Relaxed crystal structures

NiNb3S6 (P6322), relaxed in PBE:
{"group": "P6_322", "cell": {"a": 5.799, "c": 11.928}, "sites": [["Ni", "2c", "1/3", "2/3", 0.25], ["Nb", "2a", 0, 0, 0], ["Nb", "4f", "1/3", "2/3", 0.5025], ["S", "12i", -0.0008, 0.3324, 0.6313]]}

CrNb3S6 (P6322), relaxed in PBE:
{"group": "P6_322", "cell": {"a": 5.789, "c": 12.155}, "sites": [["Cr", "2c", "1/3", "2/3", 0.25], ["Nb", "2a", 0, 0, 0], ["Nb", "4f", "1/3", "2/3", 0.5029], ["S", "12i", -0.0026, 0.3316, 0.6297]]}

Ca2CrNbO6 (P21/c), relaxed in PBE:
{"group": "P2_1/n", "cell": {"a": 5.432, "b": 5.546, "c": 7.741, "beta": 89.82}, "sites": [["Ca", "4e", 0.9904, 0.0454, 0.2486], ["Cr", "2c", 0.5, 0, 0.5], ["Nb", "2b", 0.5, 0, 0], ["O", "4e", 0.081, 0.4778, 0.249], ["O", "4e", 0.7068, 0.2921, 0.0433], ["O", "4e", 0.7054, 0.2922, 0.4587]]}

Ca2MnNbO6 (P21/c), relaxed in PBE:
{"group": "P2_1/n", "cell": {"a": 5.479, "b": 5.634, "c": 7.651, "beta": 90.18}, "sites": [["Ca", "4e", 0.9898, 0.05, 0.2494], ["Mn", "2c", 0.5, 0, 0.5], ["Nb", "2b", 0.5, 0, 0], ["O", "4e", 0.086, 0.4743, 0.2452], ["O", "4e", 0.6997, 0.2909, 0.0458], ["O", "4e", 0.7076, 0.2997, 0.4547]]}

CoNbCl6 (Fdd2), relaxed in PBE:
{"group": "Fdd2", "cell": {"a": 8.68, "b": 9.47, "c": 21.577}, "sites": [["Co", "8a", 0, 0, 0], ["Nb", "8a", 0, 0, 0.1252], ["Cl", "16b", 0.2131, 0.0379, 0.0564], ["Cl", "16b", -0.0431, 0.2417, 0.1358], ["Cl", "16b", 0.1991, 0.0271, 0.2106]]}

TiNbCl6 (Fdd2), relaxed in PBE:
{"group": "Fdd2", "cell": {"a": 7.714, "b": 9.758, "c": 20.906}, "sites": [["Ti", "8a", 0, 0, 0], ["Nb", "8a", 0, 0, 0.1668], ["Cl", "16b", 0.2248, -0.0003, 0.0821], ["Cl", "16b", 0.0206, 0.2547, 0.1686], ["Cl", "16b", 0.234, -0.0011, 0.2489]]}

NbVOCl5 (Cc), relaxed in PBE:
{"group": "Cc", "cell": {"a": 7.562, "b": 10.364, "c": 10.901, "beta": 108.85}, "sites": [["V", "4a", 0, 0.1209, 0], ["Nb", "4a", 0.1724, 0.127, 0.3156], ["O", "4a", 0.2089, 0.1213, 0.1608], ["Cl", "4a", 0.8418, 0.1313, 0.1646], ["Cl", "4a", 0.1828, 0.3634, 0.3398], ["Cl", "4a", 0.1663, 0.8926, 0.3481], ["Cl", "4a", 0.4843, 0.1404, 0.4762], ["Cl", "4a", -0.0008, 0.1127, 0.4844]]}

CrNbS2Cl4 (Fdd2), relaxed in PBE:
{"group": "Fdd2", "cell": {"a": 7.337, "b": 10.118, "c": 21.187}, "sites": [["Cr", "8a", 0, 0, 0], ["Nb", "8a", 0, 0, 0.1815], ["Cl", "16b", 0.2141, -0.0015, 0.082], ["Cl", "16b", 0.0095, 0.2414, 0.1724], ["S", "16b", 0.2477, 0.0122, 0.2452]]}

CrNbO4 (Pnc2), relaxed in PBE:
{"group": "Pnc2", "cell": {"a": 5.004, "b": 4.671, "c": 5.611}, "sites": [["Cr", "2a", 0, 0, 0.16], ["Nb", "2b", 0.5, 0, 0.8249], ["O", "4c", 0.1763, 0.2751, 0.4006], ["O", "4c", 0.3294, 0.7243, 0.6299]]}
